Relaxed crystal structures

In2S3 (P-3m1), relaxed in r2SCAN:
{"group": "P-3m1", "cell": {"a": 3.815, "c": 9.366}, "sites": [["In", "2d", "1/3", "2/3", 0.1907], ["S", "2d", "1/3", "2/3", 0.6795], ["S", "1a", 0, 0, 0]]}

In5S8 (F-43m), relaxed in r2SCAN:
{"group": "F-43m", "cell": {"a": 10.75}, "sites": [["In", "4a", 0, 0, 0], ["In", "16e", 0.6179, 0.6179, 0.6179], ["S", "16e", 0.3779, 0.3779, 0.3779], ["S", "16e", 0.8659, 0.8659, 0.8659]]}

In3S4 (Fd-3m), no spin, relaxed in r2SCAN:
{"group": "Fd-3m", "origin": 2, "cell": {"a": 11.047}, "sites": [["In", "8a", 0.125, 0.125, 0.125], ["In", "16d", 0.5, 0.5, 0.5], ["S", "32e", 0.2583, 0.2583, 0.2583]]}

In3S5 (P-1), relaxed in r2SCAN:
{"group": "P-1", "cell": {"a": 10.248, "b": 6.63, "c": 6.972, "alpha": 95.71, "beta": 124.79, "gamma": 69.3}, "sites": [["In", "1a", 0, 0, 0], ["In", "1g", 0, 0.5, 0.5], ["In", "2i", 0.3616, 0.8383, 0.9126], ["In", "2i", 0.6171, 0.6909, 0.5678], ["S", "2i", 0.3125, -0.0147, 0.2374], ["S", "2i", 0.6846, 0.7967, 0.2629], ["S", "2i", 0.0564, 0.5738, 0.1519], ["S", "2i", 0.5058, 0.4406, 0.2578], ["S", "2i", 0.928, 0.1824, 0.2857]]}

In2S3 (C2/m), relaxed in r2SCAN:
{"group": "C2/m", "cell": {"a": 16.497, "b": 3.948, "c": 7.53, "beta": 102.72}, "sites": [["In", "4i", 0.0883, 0, 0.8035], ["In", "4i", 0.3368, 0, 0.6858], ["S", "4i", 0.1825, 0, 0.1062], ["S", "4i", 0.1713, 0, 0.5597], ["S", "4i", 0.5011, 0, 0.2538]]}

In3S5 (C2), relaxed in r2SCAN:
{"group": "I2", "cell": {"a": 11.75, "b": 6.072, "c": 12.186, "beta": 110.66}, "sites": [["In", "4c", -0.0273, -0.0031, 0.1843], ["In", "4c", 0.2881, 0.035, 0.1402], ["In", "4c", 0.6318, 0.0066, 0.1504], ["S", "4c", 0.0377, 0.2575, 0.3509], ["S", "4c", 0.3594, 0.2585, 0.3292], ["S", "4c", 0.6956, 0.2386, 0.3341], ["S", "4c", 0.3577, 0.2485, 0.0045], ["S", "4c", 0.0853, 0.2509, -0.011]]}
